Relaxed structures from a DFT study of these cases:
- isopropoxodimethylaluminium adsorbed on amorphous Al2O3 with 7.2 OH per nm²
- the reaction AlMe2(OiPr) → AlC5H13O(H)* (in which the surface's O-H bond parts, with what it took from the surface in brackets; AlMe2(OiPr) = isopropoxodimethylaluminium) on amorphous Al2O3 with 7.2 OH per nm²
- the reaction O-H* + AlMe2(OiPr) → O-AlMe2* + iPrOH (AlMe2(OiPr) = isopropoxodimethylaluminium) on amorphous Al2O3 with 7.2 OH per nm²
- the reaction O-H* + AlMe2(OiPr) → O-AlMe(OiPr)* + CH4 (AlMe2(OiPr) = isopropoxodimethylaluminium) on amorphous Al2O3 with 7.2 OH per nm²

They can include metastable forms and reference structures, such as a clean host or a free molecule. Learned potentials proposed many of the starting structures, and made any amorphous part.

A slab (Al37C5H27O62), relaxed in r2SCAN+rVV10 with the first 52 atoms held:
131
Lattice="10.3634 0 0 -0.0736 10.699 0 0 0 32.5" pbc="T T F"
H 0.559 4.656 6
H 9.607 0.713 6.198
H 5.632 10.403 6.731
O 0.467 5.129 6.828
O 9.748 10.666 6.761
H 9.216 6.821 7.071
O 5.081 10.394 7.52
H 5.85 3.325 7.611
H 1.074 0.032 7.696
O 8.667 6.339 7.703
O 9.895 2.857 7.856
O 7.309 9.059 7.923
O 7.394 1.112 8.008
O 5.21 2.731 8.013
O 2.407 3.369 8.13
Al 9.449 4.684 8.081
Al 1.776 5.05 8.104
O 2.843 6.349 8.106
Al 8.641 10.293 8.097
O 1.708 0.529 8.281
Al 1.059 2.227 8.485
Al 5.694 1.061 8.626
O 7.882 4.029 8.639
O 9.609 8.793 8.656
Al 8.473 2.212 8.85
Al 5.698 9.097 8.78
Al 8.071 7.672 8.858
O 3.776 9.044 9.201
Al 3.864 3.176 9.336
O 0.419 4.942 9.326
O 9.387 0.712 9.424
Al 3.141 7.388 9.432
O 4.031 1.361 9.509
O 6.329 7.542 9.528
Al 2.936 10.63 9.5
O 5.972 10.427 9.972
Al 6.879 4.149 10.114
O 0.801 2.328 10.245
O 5.134 4.168 10.174
Al 10.305 8.272 10.16
O 1.593 7.613 10.329
O 9.011 7.104 10.36
O 7.605 2.534 10.503
O 2.728 4.054 10.619
Al 0.226 0.58 10.739
O 4.096 6.629 10.674
Al 0.954 4.024 10.782
O 1.936 10.629 10.955
O 7.274 5.504 11.122
Al 5.875 6.843 11.183
O 9.971 9.604 11.252
Al 4.009 4.947 11.604
Al 5.89 10.108 11.645
Al 8.889 5.932 11.698
O 10.06 4.544 11.941
Al 8.008 1.811 12.088
Al 2.001 7.29 12.08
O 9.726 1.3 12.22
O 6.363 8.43 12.207
O 4.384 10.552 12.495
O 6.877 0.551 12.586
O 2.48 5.658 12.563
O 5.242 5.965 12.624
O 0.308 7.475 12.674
Al 2.551 10.399 12.685
O 4.5 3.592 12.802
Al 10.101 9.156 12.903
O 2.771 8.54 13.063
O 7.633 3.082 13.227
O 2.291 1.459 13.308
O 8.657 5.998 13.466
O 0.901 10.248 13.526
Al 0.392 1.235 13.723
Al 3.513 2.553 13.797
Al 6.02 3.357 13.809
Al 9.644 4.42 13.814
Al 7.073 8.428 13.89
Al 5.356 0.219 14.034
O 8.812 8.686 13.969
Al 2.251 5.415 14.293
Al 5.162 6.125 14.329
O 0.133 2.899 14.366
Al 9.929 7.041 14.413
O 5.061 1.906 14.504
O 0.555 5.521 14.544
H 1.621 3.365 14.847
O 2.57 3.721 14.797
O 6.593 9.933 14.77
O 3.508 6.549 14.878
O 6.483 7.121 14.901
Al 2.853 8.343 14.93
O 3.868 10.012 14.91
O 9.499 0.808 15.04
O 5.982 4.684 14.978
O 1.006 8.032 15.161
O 8.638 4.214 15.346
Al 9.102 2.52 15.615
Al 7.542 5.608 15.593
Al 8.028 10.594 15.608
O 8.902 6.844 15.915
H 3.893 10.075 15.881
O 7.525 1.576 16.103
H 0.899 8.156 16.112
H 8.641 7.679 16.354
H 6.708 1.904 16.483
O 3.038 8.593 16.69
O 8.347 9.451 16.879
H 5.143 6.73 17.117
H 4.931 4.168 17.189
H 0.671 5.737 17.163
O 9.648 2.882 17.312
H 3.023 7.842 17.284
O 7.449 5.159 17.426
H 9.021 9.638 17.533
H 9.737 2.173 17.953
C 0.197 5.701 18.147
C 5.678 6.709 18.068
H 6.418 7.513 18.057
C 5.343 4.211 18.199
Al 9.037 4.464 18.157
C 6.324 5.363 18.325
H 5.838 3.263 18.424
H 10.28 6.725 18.413
H 4.519 4.335 18.905
H 0.949 5.371 18.874
H 4.953 6.924 18.856
H 6.737 5.363 19.337
H 7.697 3.037 19.936
C 8.572 3.696 19.919
H 9.417 3.096 20.283
H 8.405 4.453 20.693

A slab (Al37C5H27O62), relaxed in r2SCAN+rVV10 with the first 52 atoms held:
131
Lattice="10.3634 0 0 -0.0736 10.699 0 0 0 32.5" pbc="T T F"
H 0.559 4.656 6
H 9.607 0.713 6.198
H 5.632 10.403 6.731
O 0.467 5.129 6.828
O 9.748 10.666 6.761
H 9.216 6.821 7.071
O 5.081 10.394 7.52
H 5.85 3.325 7.611
H 1.074 0.032 7.696
O 8.667 6.339 7.703
O 9.895 2.857 7.856
O 7.309 9.059 7.923
O 7.394 1.112 8.008
O 5.21 2.731 8.013
O 2.407 3.369 8.13
Al 9.449 4.684 8.081
Al 1.776 5.05 8.104
O 2.843 6.349 8.106
Al 8.641 10.293 8.097
O 1.708 0.529 8.281
Al 1.059 2.227 8.485
Al 5.694 1.061 8.626
O 7.882 4.029 8.639
O 9.609 8.793 8.656
Al 8.473 2.212 8.85
Al 5.698 9.097 8.78
Al 8.071 7.672 8.858
O 3.776 9.044 9.201
Al 3.864 3.176 9.336
O 0.419 4.942 9.326
O 9.387 0.712 9.424
Al 3.141 7.388 9.432
O 4.031 1.361 9.509
O 6.329 7.542 9.528
Al 2.936 10.63 9.5
O 5.972 10.427 9.972
Al 6.879 4.149 10.114
O 0.801 2.328 10.245
O 5.134 4.168 10.174
Al 10.305 8.272 10.16
O 1.593 7.613 10.329
O 9.011 7.104 10.36
O 7.605 2.534 10.503
O 2.728 4.054 10.619
Al 0.226 0.58 10.739
O 4.096 6.629 10.674
Al 0.954 4.024 10.782
O 1.936 10.629 10.955
O 7.274 5.504 11.122
Al 5.875 6.843 11.183
O 9.971 9.604 11.252
Al 4.009 4.947 11.604
Al 8.879 5.942 11.694
Al 5.932 10.117 11.655
O 10.039 4.547 11.936
Al 8.052 1.811 12.072
Al 1.981 7.282 12.093
O 9.777 1.329 12.217
O 6.38 8.411 12.188
O 4.411 10.522 12.506
O 6.974 0.53 12.558
O 2.459 5.65 12.555
O 5.237 5.962 12.624
O 0.267 7.497 12.711
Al 2.566 10.38 12.685
O 4.538 3.552 12.761
Al 10.065 9.181 12.914
O 2.768 8.522 13.068
O 7.701 3.086 13.232
O 2.323 1.44 13.304
O 8.645 6.032 13.472
O 0.912 10.227 13.518
Al 0.464 1.218 13.694
Al 3.505 2.595 13.829
Al 6.04 3.323 13.771
Al 9.596 4.422 13.784
Al 7.018 8.403 13.882
O 8.733 8.904 14.025
Al 5.258 0.182 14.09
O 0.237 2.927 14.343
Al 2.269 5.334 14.299
Al 5.145 6.08 14.333
Al 9.989 6.998 14.442
O 5.078 1.891 14.503
O 0.553 5.484 14.518
H 1.159 3.274 14.672
O 6.493 9.889 14.746
O 2.612 3.72 14.793
O 6.021 4.652 14.937
O 3.495 6.534 14.861
O 6.463 7.094 14.91
Al 2.847 8.304 14.941
O 3.746 10.044 14.922
O 9.531 0.862 14.953
O 0.992 8.035 15.189
O 8.654 4.178 15.341
Al 8.121 10.447 15.362
Al 8.998 2.46 15.645
Al 7.545 5.597 15.566
O 8.904 6.85 15.882
H 3.719 10.138 15.89
O 7.515 1.423 16.025
H 0.832 8.269 16.112
H 6.615 1.69 16.227
H 8.688 7.696 16.335
O 3.097 8.544 16.691
O 8.525 9.424 16.728
H 4.663 5.775 17.044
H 0.639 5.633 17.181
O 9.541 2.818 17.328
H 2.978 7.81 17.293
O 7.419 5.165 17.391
H 6.312 7.671 17.454
H 8.078 9.562 17.563
H 4.997 4.175 17.722
C 5.028 5.246 17.927
H 9.602 2.095 17.958
Al 8.969 4.42 18.166
C 0.155 5.619 18.162
C 6.424 5.69 18.318
H 10.266 6.654 18.413
C 6.546 7.2 18.412
H 4.338 5.463 18.745
H 7.559 7.481 18.711
H 0.895 5.277 18.895
H 5.845 7.584 19.156
H 6.663 5.252 19.289
H 7.502 3.052 19.86
C 8.416 3.656 19.903
H 9.207 2.997 20.285
H 8.26 4.402 20.689

A slab (Al37C5H27O62), relaxed in r2SCAN+rVV10 with the first 52 atoms held:
131
Lattice="10.3634 0 0 -0.0736 10.699 0 0 0 32.5" pbc="T T F"
H 0.559 4.656 6
H 9.607 0.713 6.198
H 5.632 10.403 6.731
O 0.467 5.129 6.828
O 9.748 10.666 6.761
H 9.216 6.821 7.071
O 5.081 10.394 7.52
H 5.85 3.325 7.611
H 1.074 0.032 7.696
O 8.667 6.339 7.703
O 9.895 2.857 7.856
O 7.309 9.059 7.923
O 7.394 1.112 8.008
O 5.21 2.731 8.013
O 2.407 3.369 8.13
Al 9.449 4.684 8.081
Al 1.776 5.05 8.104
O 2.843 6.349 8.106
Al 8.641 10.293 8.097
O 1.708 0.529 8.281
Al 1.059 2.227 8.485
Al 5.694 1.061 8.626
O 7.882 4.029 8.639
O 9.609 8.793 8.656
Al 8.473 2.212 8.85
Al 5.698 9.097 8.78
Al 8.071 7.672 8.858
O 3.776 9.044 9.201
Al 3.864 3.176 9.336
O 0.419 4.942 9.326
O 9.387 0.712 9.424
Al 3.141 7.388 9.432
O 4.031 1.361 9.509
O 6.329 7.542 9.528
Al 2.936 10.63 9.5
O 5.972 10.427 9.972
Al 6.879 4.149 10.114
O 0.801 2.328 10.245
O 5.134 4.168 10.174
Al 10.305 8.272 10.16
O 1.593 7.613 10.329
O 9.011 7.104 10.36
O 7.605 2.534 10.503
O 2.728 4.054 10.619
Al 0.226 0.58 10.739
O 4.096 6.629 10.674
Al 0.954 4.024 10.782
O 1.936 10.629 10.955
O 7.274 5.504 11.122
Al 5.875 6.843 11.183
O 9.971 9.604 11.252
Al 4.009 4.947 11.604
Al 5.877 10.122 11.638
Al 8.89 5.934 11.696
O 10.083 4.59 11.953
Al 8.009 1.812 12.091
Al 2.01 7.274 12.099
O 9.724 1.293 12.202
O 6.367 8.453 12.188
O 4.386 10.566 12.491
O 6.884 0.539 12.584
O 2.486 5.639 12.597
O 5.244 5.964 12.613
O 0.311 7.468 12.708
Al 2.56 10.427 12.69
O 4.486 3.573 12.772
Al 10.115 9.168 12.904
O 2.77 8.55 13.063
O 7.593 3.086 13.204
O 2.306 1.489 13.327
O 8.654 5.975 13.503
O 0.912 10.266 13.517
Al 0.414 1.261 13.7
Al 5.989 3.365 13.771
Al 9.761 4.427 13.829
Al 3.488 2.617 13.875
Al 7.079 8.538 13.858
Al 5.361 0.263 14.024
O 8.829 8.663 13.967
O 0.098 2.899 14.282
Al 2.301 5.346 14.348
Al 5.135 6.167 14.312
O 5.079 1.933 14.512
Al 9.999 7.096 14.48
O 0.597 5.563 14.595
O 6.501 7.171 14.782
O 6.609 10.001 14.793
O 6.049 4.746 14.91
O 3.51 6.598 14.869
Al 2.884 8.365 14.93
O 3.872 10.049 14.896
O 9.49 0.811 14.995
O 2.87 3.825 14.981
Al 7.653 5.686 15.064
O 1.021 8.11 15.217
O 8.642 4.232 15.35
Al 9.157 2.535 15.569
Al 8.041 10.646 15.659
O 8.865 6.801 15.941
H 3.911 10.109 15.867
H 0.885 8.435 16.116
O 7.631 1.626 16.229
H 2.632 3.452 16.284
H 8.56 7.648 16.333
H 6.823 1.974 16.607
H 0.893 0.048 16.676
H 5.168 3.352 16.736
O 3.16 8.583 16.684
O 8.384 9.434 16.855
O 10.067 2.876 17.133
H 3.845 5.508 17.095
H 9.945 3.83 17.229
H 3.201 7.809 17.244
O 2.503 3.157 17.326
H 9.097 9.621 17.469
C 1.179 0.291 17.705
H 4.806 1.926 17.748
C 4.897 3.016 17.739
H 2.079 10.525 17.878
Al 1.098 2.208 18.085
C 3.617 5.166 18.106
C 3.588 3.652 18.161
H 5.688 3.306 18.434
H 2.651 5.576 18.409
H 0.407 10.472 18.377
H 4.383 5.554 18.781
H 3.337 3.332 19.174
C 0.939 2.829 19.939
H 1.001 3.916 20.053
H 10.325 2.532 20.336
H 1.681 2.399 20.619

A slab (Al37C5H27O62), relaxed in r2SCAN+rVV10 with the first 52 atoms held:
131
Lattice="10.3634 0 0 -0.0736 10.699 0 0 0 32.5" pbc="T T F"
H 0.559 4.656 6
H 9.607 0.713 6.198
H 5.632 10.403 6.731
O 0.467 5.129 6.828
O 9.748 10.666 6.761
H 9.216 6.821 7.071
O 5.081 10.394 7.52
H 5.85 3.325 7.611
H 1.074 0.032 7.696
O 8.667 6.339 7.703
O 9.895 2.857 7.856
O 7.309 9.059 7.923
O 7.394 1.112 8.008
O 5.21 2.731 8.013
O 2.407 3.369 8.13
Al 9.449 4.684 8.081
Al 1.776 5.05 8.104
O 2.843 6.349 8.106
Al 8.641 10.293 8.097
O 1.708 0.529 8.281
Al 1.059 2.227 8.485
Al 5.694 1.061 8.626
O 7.882 4.029 8.639
O 9.609 8.793 8.656
Al 8.473 2.212 8.85
Al 5.698 9.097 8.78
Al 8.071 7.672 8.858
O 3.776 9.044 9.201
Al 3.864 3.176 9.336
O 0.419 4.942 9.326
O 9.387 0.712 9.424
Al 3.141 7.388 9.432
O 4.031 1.361 9.509
O 6.329 7.542 9.528
Al 2.936 10.63 9.5
O 5.972 10.427 9.972
Al 6.879 4.149 10.114
O 0.801 2.328 10.245
O 5.134 4.168 10.174
Al 10.305 8.272 10.16
O 1.593 7.613 10.329
O 9.011 7.104 10.36
O 7.605 2.534 10.503
O 2.728 4.054 10.619
Al 0.226 0.58 10.739
O 4.096 6.629 10.674
Al 0.954 4.024 10.782
O 1.936 10.629 10.955
O 7.274 5.504 11.122
Al 5.875 6.843 11.183
O 9.971 9.604 11.252
Al 4.009 4.947 11.604
Al 8.89 5.93 11.697
Al 5.91 10.129 11.652
O 10.063 4.557 11.958
Al 8.035 1.808 12.078
Al 1.985 7.271 12.086
O 9.77 1.339 12.216
O 6.371 8.432 12.178
O 7.001 0.489 12.536
O 4.404 10.52 12.534
O 2.473 5.65 12.566
O 5.228 5.963 12.617
O 0.269 7.437 12.679
Al 2.548 10.393 12.689
O 4.513 3.555 12.763
Al 10.088 9.137 12.896
O 2.723 8.538 13.075
O 7.615 3.098 13.174
O 2.32 1.412 13.34
O 8.627 5.941 13.507
O 0.866 10.234 13.554
Al 0.399 1.226 13.727
Al 3.497 2.583 13.831
Al 6.005 3.306 13.777
Al 9.702 4.377 13.819
Al 7.062 8.5 13.847
O 8.815 8.65 13.982
Al 5.246 0.158 14.135
O 0.338 2.941 14.312
Al 2.28 5.348 14.306
Al 5.123 6.13 14.319
O 5.058 1.874 14.492
Al 9.964 7.055 14.472
O 0.568 5.54 14.557
H 1.26 3.257 14.66
O 2.666 3.749 14.812
O 6.49 7.135 14.777
O 6.591 9.964 14.77
O 6.037 4.702 14.907
O 3.484 6.581 14.87
Al 2.846 8.34 14.949
O 9.4 0.969 14.961
O 3.846 9.9 15.005
Al 7.631 5.632 15.074
O 0.976 8.09 15.233
O 8.635 4.139 15.309
Al 8.045 10.621 15.604
Al 9.024 2.517 15.906
O 8.85 6.73 15.933
H 0.644 8.683 15.922
H 3.982 10.224 16.007
H 1.955 0.432 16.158
O 7.51 1.491 16.321
H 8.576 7.578 16.341
O 8.652 9.411 16.7
H 3.85 1.886 16.796
O 3.004 8.313 16.829
H 6.777 1.638 16.921
H 6.311 8.229 17.13
C 2.047 0.804 17.185
H 2.521 7.559 17.182
H 1.403 1.676 17.289
O 4.265 10.679 17.333
O 9.871 2.671 17.391
C 3.492 1.134 17.51
H 8.429 9.474 17.631
H 10.112 3.558 17.661
H 1.665 0.033 17.859
C 5.824 8.158 18.106
Al 4.089 9.079 18.144
H 5.709 7.091 18.332
C 3.651 1.694 18.911
H 6.519 8.553 18.857
H 3.094 2.628 19.006
H 4.702 1.895 19.131
H 3.271 0.993 19.655
C 3.063 8.956 19.814
H 2.075 9.424 19.796
H 2.907 7.903 20.08
H 3.603 9.394 20.66

A slab (Al37C5H27O62), relaxed in r2SCAN+rVV10 with the first 52 atoms held:
131
Lattice="10.3634 0 0 -0.0736 10.699 0 0 0 32.5" pbc="T T F"
H 0.559 4.656 6
H 9.607 0.713 6.198
H 5.632 10.403 6.731
O 0.467 5.129 6.828
O 9.748 10.666 6.761
H 9.216 6.821 7.071
O 5.081 10.394 7.52
H 5.85 3.325 7.611
H 1.074 0.032 7.696
O 8.667 6.339 7.703
O 9.895 2.857 7.856
O 7.309 9.059 7.923
O 7.394 1.112 8.008
O 5.21 2.731 8.013
O 2.407 3.369 8.13
Al 9.449 4.684 8.081
Al 1.776 5.05 8.104
O 2.843 6.349 8.106
Al 8.641 10.293 8.097
O 1.708 0.529 8.281
Al 1.059 2.227 8.485
Al 5.694 1.061 8.626
O 7.882 4.029 8.639
O 9.609 8.793 8.656
Al 8.473 2.212 8.85
Al 5.698 9.097 8.78
Al 8.071 7.672 8.858
O 3.776 9.044 9.201
Al 3.864 3.176 9.336
O 0.419 4.942 9.326
O 9.387 0.712 9.424
Al 3.141 7.388 9.432
O 4.031 1.361 9.509
O 6.329 7.542 9.528
Al 2.936 10.63 9.5
O 5.972 10.427 9.972
Al 6.879 4.149 10.114
O 0.801 2.328 10.245
O 5.134 4.168 10.174
Al 10.305 8.272 10.16
O 1.593 7.613 10.329
O 9.011 7.104 10.36
O 7.605 2.534 10.503
O 2.728 4.054 10.619
Al 0.226 0.58 10.739
O 4.096 6.629 10.674
Al 0.954 4.024 10.782
O 1.936 10.629 10.955
O 7.274 5.504 11.122
Al 5.875 6.843 11.183
O 9.971 9.604 11.252
Al 4.009 4.947 11.604
Al 8.88 5.942 11.692
Al 5.93 10.115 11.654
O 10.039 4.545 11.935
Al 8.046 1.811 12.073
Al 1.981 7.282 12.092
O 9.772 1.328 12.219
O 6.382 8.412 12.189
O 4.411 10.524 12.503
O 6.964 0.531 12.562
O 2.463 5.652 12.558
O 5.238 5.962 12.625
O 0.267 7.494 12.704
Al 2.568 10.383 12.684
O 4.535 3.555 12.763
Al 10.071 9.176 12.914
O 2.765 8.524 13.066
O 7.687 3.088 13.226
O 2.323 1.442 13.306
O 8.646 6.032 13.467
O 0.912 10.229 13.518
Al 0.462 1.218 13.694
Al 3.504 2.596 13.832
Al 6.035 3.33 13.773
Al 9.6 4.424 13.781
Al 7.025 8.403 13.883
O 8.745 8.886 14.031
Al 5.274 0.189 14.082
O 0.241 2.927 14.344
Al 2.27 5.34 14.303
Al 5.145 6.093 14.334
Al 9.978 7 14.439
O 5.08 1.895 14.505
O 0.553 5.488 14.515
H 1.161 3.275 14.673
O 6.508 9.895 14.745
O 2.618 3.726 14.799
O 3.495 6.545 14.867
O 6.471 7.094 14.906
Al 2.838 8.314 14.939
O 3.763 10.04 14.916
O 9.532 0.862 14.96
O 6.009 4.657 14.95
O 0.981 8.036 15.179
O 8.652 4.171 15.326
Al 8.125 10.445 15.38
Al 7.541 5.588 15.578
Al 9.004 2.462 15.656
O 8.9 6.83 15.89
H 3.731 10.14 15.883
O 7.527 1.42 16.055
H 0.821 8.285 16.098
H 6.629 1.688 16.265
H 8.681 7.671 16.35
O 3.052 8.576 16.69
O 8.523 9.403 16.735
H 4.893 6.308 17.04
H 5.106 3.774 17.07
H 0.692 5.648 17.085
O 9.564 2.836 17.332
H 2.914 7.851 17.3
O 7.455 5.138 17.411
H 8.153 9.588 17.599
H 9.661 2.122 17.968
C 5.43 6.379 17.988
H 6.039 7.284 17.97
C 5.489 3.858 18.089
C 0.233 5.652 18.076
Al 9.043 4.46 18.162
H 6.123 2.997 18.311
C 6.271 5.148 18.26
H -0.01 6.69 18.322
H 4.642 3.838 18.779
H 0.986 5.314 18.798
H 4.68 6.487 18.774
H 6.64 5.203 19.287
H 7.763 3.1 20.045
C 8.614 3.784 19.969
H 9.486 3.242 20.357
H 8.432 4.588 20.69

A slab (Al37C5H27O62), relaxed in r2SCAN+rVV10 with the first 52 atoms held:
131
Lattice="10.3634 0 0 -0.0736 10.699 0 0 0 32.5" pbc="T T F"
H 0.559 4.656 6
H 9.607 0.713 6.198
H 5.632 10.403 6.731
O 0.467 5.129 6.828
O 9.748 10.666 6.761
H 9.216 6.821 7.071
O 5.081 10.394 7.52
H 5.85 3.325 7.611
H 1.074 0.032 7.696
O 8.667 6.339 7.703
O 9.895 2.857 7.856
O 7.309 9.059 7.923
O 7.394 1.112 8.008
O 5.21 2.731 8.013
O 2.407 3.369 8.13
Al 9.449 4.684 8.081
Al 1.776 5.05 8.104
O 2.843 6.349 8.106
Al 8.641 10.293 8.097
O 1.708 0.529 8.281
Al 1.059 2.227 8.485
Al 5.694 1.061 8.626
O 7.882 4.029 8.639
O 9.609 8.793 8.656
Al 8.473 2.212 8.85
Al 5.698 9.097 8.78
Al 8.071 7.672 8.858
O 3.776 9.044 9.201
Al 3.864 3.176 9.336
O 0.419 4.942 9.326
O 9.387 0.712 9.424
Al 3.141 7.388 9.432
O 4.031 1.361 9.509
O 6.329 7.542 9.528
Al 2.936 10.63 9.5
O 5.972 10.427 9.972
Al 6.879 4.149 10.114
O 0.801 2.328 10.245
O 5.134 4.168 10.174
Al 10.305 8.272 10.16
O 1.593 7.613 10.329
O 9.011 7.104 10.36
O 7.605 2.534 10.503
O 2.728 4.054 10.619
Al 0.226 0.58 10.739
O 4.096 6.629 10.674
Al 0.954 4.024 10.782
O 1.936 10.629 10.955
O 7.274 5.504 11.122
Al 5.875 6.843 11.183
O 9.971 9.604 11.252
Al 4.009 4.947 11.604
Al 8.885 5.931 11.697
Al 5.937 10.133 11.664
O 10.062 4.558 11.962
Al 8.061 1.798 12.066
Al 1.975 7.272 12.085
O 9.802 1.365 12.201
O 6.352 8.415 12.18
O 7.144 0.405 12.484
O 2.461 5.648 12.561
O 5.226 5.956 12.616
O 4.427 10.522 12.562
O 0.263 7.454 12.701
Al 2.549 10.387 12.704
O 4.511 3.556 12.766
Al 10.056 9.153 12.9
O 2.739 8.521 13.071
O 7.608 3.069 13.179
O 2.302 1.426 13.318
O 8.619 5.94 13.508
O 0.868 10.222 13.542
Al 0.405 1.213 13.708
Al 3.477 2.593 13.816
Al 6.001 3.29 13.783
Al 9.694 4.381 13.819
Al 7.028 8.508 13.848
O 8.783 8.667 13.993
Al 5.114 0.136 14.221
O 0.307 2.924 14.339
Al 2.266 5.346 14.298
Al 5.12 6.12 14.315
O 5.026 1.872 14.496
Al 9.958 7.061 14.478
O 0.557 5.539 14.556
H 1.231 3.248 14.682
O 2.64 3.745 14.807
O 6.474 7.136 14.792
O 6.501 9.971 14.77
O 9.382 0.923 14.9
O 6.037 4.694 14.908
O 3.477 6.567 14.866
Al 2.821 8.342 14.936
O 3.6 10.037 14.994
Al 7.631 5.627 15.076
O 8.643 4.136 15.321
O 0.982 8.084 15.256
Al 8.009 10.622 15.567
Al 9.1 2.492 15.843
O 8.839 6.742 15.934
H 0.693 8.555 16.049
H 3.353 10.503 15.958
O 7.547 1.516 16.303
H 8.552 7.601 16.317
O 8.531 9.392 16.692
H 4.833 2.209 16.81
O 3.162 8.256 16.785
H 2.365 2 16.888
H 6.921 1.688 17.009
H 3.069 7.344 17.074
O 3.156 0.149 17.24
O 10.058 2.507 17.267
H 5.99 9.557 17.453
H -0.003 3.345 17.613
H 8.242 9.477 17.604
C 2.972 1.509 17.657
C 4.313 2.221 17.769
H 4.166 3.265 18.055
Al 3.565 9.399 18.189
C 5.521 9.39 18.43
H 4.929 1.741 18.535
H 5.909 8.437 18.805
H 1.256 1.034 18.873
C 2.211 1.547 18.967
H 5.884 10.166 19.113
H 2.011 2.581 19.256
H 1.338 8.999 19.443
C 2.398 8.845 19.665
H 2.797 1.083 19.766
H 2.52 7.778 19.89
H 2.603 9.372 20.602

A slab (Al36H14O61), relaxed in r2SCAN+rVV10 with the first 52 atoms held:
111
Lattice="10.3634 0 0 -0.0736 10.699 0 0 0 32.5" pbc="T T F"
H 0.559 4.656 6
H 9.607 0.713 6.198
H 5.632 10.403 6.731
O 0.467 5.129 6.828
O 9.748 10.666 6.761
H 9.216 6.821 7.071
O 5.081 10.394 7.52
H 5.85 3.325 7.611
H 1.074 0.032 7.696
O 8.667 6.339 7.703
O 9.895 2.857 7.856
O 7.309 9.059 7.923
O 7.394 1.112 8.008
O 5.21 2.731 8.013
O 2.407 3.369 8.13
Al 9.449 4.684 8.081
Al 1.776 5.05 8.104
O 2.843 6.349 8.106
Al 8.641 10.293 8.097
O 1.708 0.529 8.281
Al 1.059 2.227 8.485
Al 5.694 1.061 8.626
O 7.882 4.029 8.639
O 9.609 8.793 8.656
Al 8.473 2.212 8.85
Al 5.698 9.097 8.78
Al 8.071 7.672 8.858
O 3.776 9.044 9.201
Al 3.864 3.176 9.336
O 0.419 4.942 9.326
O 9.387 0.712 9.424
Al 3.141 7.388 9.432
O 4.031 1.361 9.509
O 6.329 7.542 9.528
Al 2.936 10.63 9.5
O 5.972 10.427 9.972
Al 6.879 4.149 10.114
O 0.801 2.328 10.245
O 5.134 4.168 10.174
Al 10.305 8.272 10.16
O 1.593 7.613 10.329
O 9.011 7.104 10.36
O 7.605 2.534 10.503
O 2.728 4.054 10.619
Al 0.226 0.58 10.739
O 4.096 6.629 10.674
Al 0.954 4.024 10.782
O 1.936 10.629 10.955
O 7.274 5.504 11.122
Al 5.875 6.843 11.183
O 9.971 9.604 11.252
Al 4.009 4.947 11.604
Al 5.878 10.121 11.641
Al 8.893 5.927 11.705
O 10.07 4.555 11.956
Al 8.005 1.816 12.092
Al 1.993 7.278 12.081
O 9.726 1.311 12.205
O 6.366 8.454 12.197
O 4.381 10.549 12.5
O 6.871 0.553 12.585
O 2.482 5.654 12.57
O 5.237 5.973 12.619
O 0.286 7.439 12.674
Al 2.547 10.401 12.684
O 4.489 3.602 12.81
Al 10.1 9.142 12.902
O 2.753 8.534 13.065
O 7.598 3.121 13.169
O 2.304 1.442 13.305
O 8.629 5.931 13.512
O 0.893 10.241 13.523
Al 0.376 1.227 13.719
Al 3.507 2.55 13.804
Al 6.012 3.349 13.804
Al 9.71 4.349 13.833
Al 7.075 8.519 13.875
Al 5.365 0.238 14.035
O 8.823 8.618 13.957
Al 2.263 5.399 14.303
Al 5.149 6.156 14.322
O 0.222 2.889 14.358
O 5.065 1.916 14.503
O 0.563 5.526 14.549
Al 9.961 7.05 14.456
O 2.594 3.72 14.815
O 6.503 7.155 14.805
O 6.625 9.999 14.796
H 1.642 3.346 14.881
O 6.04 4.728 14.933
O 3.506 6.556 14.884
Al 2.857 8.348 14.931
O 3.897 9.995 14.908
O 9.435 0.837 14.957
Al 7.662 5.629 15.102
O 1.002 8.051 15.177
O 8.65 4.151 15.348
Al 8.036 10.664 15.69
Al 9.281 2.525 15.79
O 8.864 6.761 15.94
H 3.924 10.049 15.881
H 0.892 8.276 16.11
O 7.66 1.598 16.349
H 8.562 7.604 16.337
O 3.026 8.594 16.695
O 8.397 9.402 16.832
H 6.994 1.895 16.968
O 10.264 2.63 17.203
H 3.162 7.84 17.267
H 8.91 9.587 17.619
H -0.009 1.921 17.835
